Relaxed structures: Mg3WN3

Films of Mg3WN3 with (001) faces were cut to different thicknesses. Each has the bulk's composition, and bare surfaces. Indices refer to the conventional cell of the ordered crystal (Cmcm). The in-plane lattice was held at the bulk's, and all atoms relaxed.

Mg3WN3 (Cmcm), relaxed in PBEsol:
{"group": "Cmcm", "cell": {"a": 8.397, "b": 8.614, "c": 4.429}, "sites": [["Mg", "4c", 0, 0.1103, 0.75], ["Mg", "8g", 0.2481, 0.3728, 0.75], ["N", "4c", 0, 0.1429, 0.25], ["N", "8g", 0.2317, 0.38, 0.25], ["W", "4c", 0, 0.3702, 0.25]]}

Mg3WN3 (Cmcm), relaxed in r2SCAN+D3(BJ)-ATM+SOC:
{"group": "Cmcm", "cell": {"a": 8.406, "b": 8.59, "c": 4.405}, "sites": [["Mg", "4c", 0, 0.1101, 0.75], ["Mg", "8g", 0.2498, 0.3731, 0.75], ["N", "4c", 0, 0.1424, 0.25], ["N", "8g", 0.2315, 0.3795, 0.25], ["W", "4c", 0, 0.3711, 0.25]]}

The (001) surface of Mg3WN3 (Cmcm), 4.4 Å film, relaxed in r2SCAN:
14
Lattice="6.025 0.0094 0 -0.1429 6.0233 0 0 0 15.2149" pbc="T T F"
N 2.313 0.952 6.357
N 4.989 3.696 6.357
Mg 0.666 2.27 6.528
Mg 3.63 5.31 6.528
Mg 0.495 5.401 6.485
N 5.174 0.84 6.642
W 3.792 2.187 6.643
W 2.09 3.846 8.572
N 0.708 5.193 8.572
Mg 5.387 0.631 8.73
Mg 2.252 0.723 8.687
Mg 5.216 3.763 8.687
N 0.894 2.337 8.858
N 3.569 5.08 8.858

The (001) surface of Mg3WN3 (Cmcm), 4.4 Å film, relaxed in PBEsol:
14
Lattice="6.0143 0 0 -0.1521 6.0124 0 0 0 15.2149" pbc="T T F"
N 2.304 0.947 6.349
N 4.974 3.685 6.349
Mg 0.671 2.279 6.527
Mg 3.601 5.284 6.527
Mg 0.487 5.39 6.475
N 5.16 0.833 6.642
W 3.785 2.173 6.639
W 2.077 3.839 8.576
N 0.703 5.179 8.573
Mg 5.376 0.623 8.74
Mg 2.262 0.729 8.688
Mg 5.191 3.733 8.688
N 0.889 2.327 8.866
N 3.558 5.065 8.866

The (001) surface of Mg3WN3 (Cmcm), 4.4 Å film, relaxed in r2SCAN+D3(BJ)-ATM+SOC:
14
Lattice="6.0094 0.0104 0 -0.1415 6.0077 0 0 0 15.2149" pbc="T T F"
N 2.307 0.945 6.359
N 4.982 3.688 6.359
Mg 0.667 2.265 6.528
Mg 3.62 5.295 6.528
Mg 0.497 5.385 6.486
N 5.161 0.837 6.639
W 3.782 2.182 6.64
W 2.086 3.836 8.575
N 0.706 5.181 8.576
Mg 5.371 0.633 8.729
Mg 2.248 0.724 8.687
Mg 5.201 3.753 8.687
N 0.886 2.33 8.856
N 3.561 5.073 8.856

The (001) surface of Mg3WN3 (Cmcm), 6.6 Å film, relaxed in r2SCAN:
21
Lattice="6.025 0.0094 0 -0.1429 6.0233 0 0 0 17.4298" pbc="T T F"
N 2.334 0.947 6.38
W 3.922 2.06 6.406
N 4.995 3.676 6.38
N 5.227 0.788 6.481
Mg 0.759 2.326 6.519
Mg 3.576 5.215 6.519
Mg 0.537 5.36 6.477
Mg 5.285 0.731 8.715
Mg 2.292 0.871 8.715
N 0.821 2.392 8.715
Mg 5.069 3.72 8.715
W 1.974 3.959 8.715
N 3.512 5.152 8.715
N 0.62 5.279 8.715
N 5.227 0.788 10.949
Mg 0.759 2.326 10.911
Mg 3.576 5.215 10.911
W 3.922 2.06 11.024
Mg 0.537 5.36 10.953
N 2.334 0.947 11.05
N 4.995 3.676 11.05

The (001) surface of Mg3WN3 (Cmcm), 6.6 Å film, relaxed in PBEsol:
21
Lattice="6.0143 0 0 -0.1521 6.0124 0 0 0 17.4298" pbc="T T F"
N 2.323 0.942 6.371
W 3.907 2.055 6.422
N 4.979 3.666 6.371
N 5.214 0.78 6.473
Mg 0.754 2.328 6.511
Mg 3.554 5.2 6.511
Mg 0.53 5.348 6.479
Mg 5.276 0.72 8.715
Mg 2.298 0.868 8.715
N 0.815 2.378 8.715
Mg 5.052 3.693 8.715
W 1.976 3.938 8.715
N 3.505 5.138 8.715
N 0.619 5.261 8.715
Mg 0.754 2.328 10.918
Mg 3.554 5.2 10.918
N 5.214 0.78 10.957
W 3.907 2.055 11.008
Mg 0.53 5.348 10.951
N 2.323 0.942 11.059
N 4.979 3.666 11.059

The (001) surface of Mg3WN3 (Cmcm), 6.6 Å film, relaxed in r2SCAN+D3(BJ)-ATM+SOC:
21
Lattice="6.0094 0.0104 0 -0.1415 6.0077 0 0 0 17.4298" pbc="T T F"
N 2.323 0.937 6.385
W 3.901 2.066 6.416
N 4.99 3.672 6.385
N 5.207 0.792 6.493
Mg 0.752 2.316 6.525
Mg 3.571 5.208 6.525
Mg 0.536 5.347 6.488
Mg 5.273 0.728 8.715
Mg 2.282 0.86 8.715
N 0.816 2.38 8.715
Mg 5.066 3.715 8.715
W 1.984 3.935 8.715
N 3.509 5.142 8.715
N 0.627 5.258 8.715
N 5.207 0.792 10.937
Mg 0.752 2.316 10.904
Mg 3.571 5.208 10.904
Mg 0.536 5.347 10.942
N 2.323 0.937 11.045
W 3.901 2.066 11.014
N 4.99 3.672 11.045

The (001) surface of Mg3WN3 (Cmcm), 8.9 Å film, relaxed in r2SCAN:
28
Lattice="6.025 0.0094 0 -0.1429 6.0233 0 0 0 19.6447" pbc="T T F"
N 2.329 0.926 6.393
N 5.016 3.681 6.393
N 5.201 0.813 6.547
W 3.87 2.111 6.519
Mg 0.723 2.284 6.525
Mg 3.617 5.252 6.525
Mg 0.527 5.37 6.512
W 2.107 3.83 8.639
Mg 5.335 0.682 8.742
Mg 2.269 0.781 8.719
N 0.833 2.356 8.716
Mg 5.159 3.744 8.719
N 3.548 5.141 8.716
N 0.71 5.192 8.704
N 5.172 0.841 10.941
N 2.334 0.892 10.929
Mg 0.723 2.288 10.926
N 5.049 3.677 10.929
Mg 3.613 5.252 10.926
Mg 0.547 5.351 10.903
W 3.776 2.203 11.005
Mg 5.355 0.662 13.133
Mg 2.265 0.781 13.12
Mg 5.159 3.749 13.12
W 2.012 3.922 13.126
N 0.681 5.22 13.097
N 0.866 2.352 13.252
N 3.553 5.107 13.252

The (001) surface of Mg3WN3 (Cmcm), 8.9 Å film, relaxed in PBEsol:
28
Lattice="6.0143 0 0 -0.1521 6.0124 0 0 0 19.6447" pbc="T T F"
N 2.316 0.926 6.38
N 4.995 3.674 6.38
N 5.185 0.809 6.547
W 3.854 2.107 6.533
Mg 0.719 2.293 6.518
Mg 3.588 5.236 6.518
Mg 0.516 5.362 6.509
W 2.102 3.815 8.642
Mg 5.323 0.674 8.745
Mg 2.273 0.78 8.717
N 0.826 2.344 8.717
Mg 5.14 3.721 8.717
N 3.54 5.127 8.717
N 0.706 5.176 8.697
N 5.156 0.837 10.948
N 2.323 0.885 10.928
Mg 0.722 2.292 10.927
N 5.036 3.668 10.928
Mg 3.59 5.232 10.927
Mg 0.54 5.338 10.9
W 3.76 2.198 11.003
Mg 5.347 0.651 13.136
Mg 2.274 0.776 13.126
Mg 5.144 3.719 13.126
W 2.009 3.906 13.111
N 0.677 5.204 13.098
N 0.867 2.339 13.264
N 3.546 5.086 13.264

The (001) surface of Mg3WN3 (Cmcm), 8.9 Å film, relaxed in r2SCAN+D3(BJ)-ATM+SOC:
28
Lattice="6.0094 0.0104 0 -0.1415 6.0077 0 0 0 19.6447" pbc="T T F"
N 2.317 0.922 6.399
N 5.004 3.679 6.399
W 3.848 2.118 6.533
Mg 0.714 2.28 6.535
Mg 3.607 5.246 6.535
Mg 0.522 5.36 6.525
N 5.181 0.818 6.565
W 2.109 3.814 8.643
Mg 5.32 0.682 8.749
Mg 2.261 0.776 8.725
N 0.829 2.348 8.721
Mg 5.15 3.738 8.725
N 3.541 5.13 8.721
N 0.709 5.178 8.706
N 5.158 0.84 10.938
N 2.327 0.888 10.924
Mg 0.718 2.28 10.92
N 5.039 3.67 10.924
Mg 3.607 5.242 10.92
Mg 0.548 5.336 10.896
W 3.759 2.204 11.002
Mg 5.345 0.658 13.12
Mg 2.261 0.772 13.11
Mg 5.153 3.738 13.11
W 2.02 3.9 13.111
N 0.687 5.2 13.079
N 0.864 2.339 13.246
N 3.551 5.096 13.246

The (001) surface of Mg3WN3 (Cmcm), 11.1 Å film, relaxed in r2SCAN:
35
Lattice="6.025 0.0094 0 -0.1429 6.0233 0 0 0 21.8596" pbc="T T F"
N 2.348 0.927 6.369
W 3.928 2.054 6.445
N 5.015 3.662 6.369
N 5.238 0.777 6.5
Mg 0.762 2.294 6.519
Mg 3.608 5.213 6.519
Mg 0.552 5.346 6.483
Mg 5.314 0.702 8.739
Mg 2.265 0.81 8.702
N 0.818 2.37 8.687
Mg 5.13 3.748 8.702
W 2.062 3.873 8.691
N 0.685 5.216 8.719
N 3.533 5.155 8.687
N 2.297 0.922 10.93
N 5.127 0.885 10.93
Mg 0.673 2.307 10.93
W 3.709 2.268 10.93
N 5.018 3.713 10.93
Mg 3.592 5.301 10.93
Mg 0.511 5.386 10.93
Mg 5.314 0.702 13.121
N 0.685 5.216 13.141
Mg 2.265 0.81 13.158
N 0.818 2.37 13.172
Mg 5.13 3.748 13.158
W 2.062 3.873 13.169
N 3.533 5.155 13.172
Mg 0.762 2.294 15.341
Mg 3.608 5.213 15.341
N 5.238 0.777 15.36
W 3.928 2.054 15.415
Mg 0.552 5.346 15.376
N 2.348 0.927 15.491
N 5.015 3.662 15.491

The (001) surface of Mg3WN3 (Cmcm), 11.1 Å film, relaxed in PBEsol:
35
Lattice="6.0143 0 0 -0.1521 6.0124 0 0 0 21.8596" pbc="T T F"
N 2.334 0.926 6.365
N 4.996 3.655 6.365
N 5.219 0.775 6.503
W 3.906 2.056 6.477
Mg 0.753 2.3 6.513
Mg 3.583 5.201 6.513
Mg 0.541 5.337 6.491
Mg 5.308 0.689 8.742
Mg 2.268 0.801 8.701
N 0.815 2.355 8.69
Mg 5.119 3.725 8.701
W 2.069 3.846 8.691
N 3.528 5.138 8.69
N 0.686 5.196 8.716
N 2.287 0.917 10.93
N 5.111 0.881 10.93
Mg 0.671 2.309 10.93
W 3.696 2.26 10.93
N 5.003 3.703 10.93
Mg 3.571 5.283 10.93
Mg 0.508 5.369 10.93
Mg 5.308 0.689 13.118
N 0.686 5.196 13.143
Mg 2.268 0.801 13.158
N 0.815 2.355 13.17
Mg 5.119 3.725 13.158
W 2.069 3.846 13.168
N 3.528 5.138 13.17
Mg 0.753 2.3 15.347
Mg 3.583 5.201 15.347
N 5.219 0.775 15.357
W 3.906 2.056 15.383
Mg 0.541 5.337 15.369
N 2.334 0.926 15.495
N 4.996 3.655 15.495

The (001) surface of Mg3WN3 (Cmcm), 11.1 Å film, relaxed in r2SCAN+D3(BJ)-ATM+SOC:
35
Lattice="6.0094 0.0104 0 -0.1415 6.0077 0 0 0 21.8596" pbc="T T F"
N 2.336 0.92 6.385
N 5.007 3.66 6.385
N 5.216 0.784 6.525
W 3.904 2.064 6.469
Mg 0.753 2.287 6.536
Mg 3.6 5.208 6.536
Mg 0.547 5.336 6.505
Mg 2.258 0.8 8.713
N 0.817 2.36 8.7
Mg 5.125 3.741 8.713
W 2.069 3.852 8.701
N 3.53 5.142 8.7
N 0.689 5.198 8.727
Mg 5.303 0.699 8.751
N 2.292 0.916 10.93
N 5.115 0.882 10.93
Mg 0.672 2.298 10.93
W 3.697 2.265 10.93
N 5.011 3.703 10.93
Mg 3.587 5.288 10.93
Mg 0.515 5.368 10.93
Mg 5.303 0.699 13.109
Mg 2.258 0.8 13.146
Mg 5.125 3.741 13.146
N 0.689 5.198 13.133
N 0.817 2.36 13.16
W 2.069 3.852 13.159
N 3.53 5.142 13.16
N 5.216 0.784 15.334
Mg 0.753 2.287 15.324
Mg 3.6 5.208 15.324
W 3.904 2.064 15.39
Mg 0.547 5.336 15.355
N 2.336 0.92 15.474
N 5.007 3.66 15.474
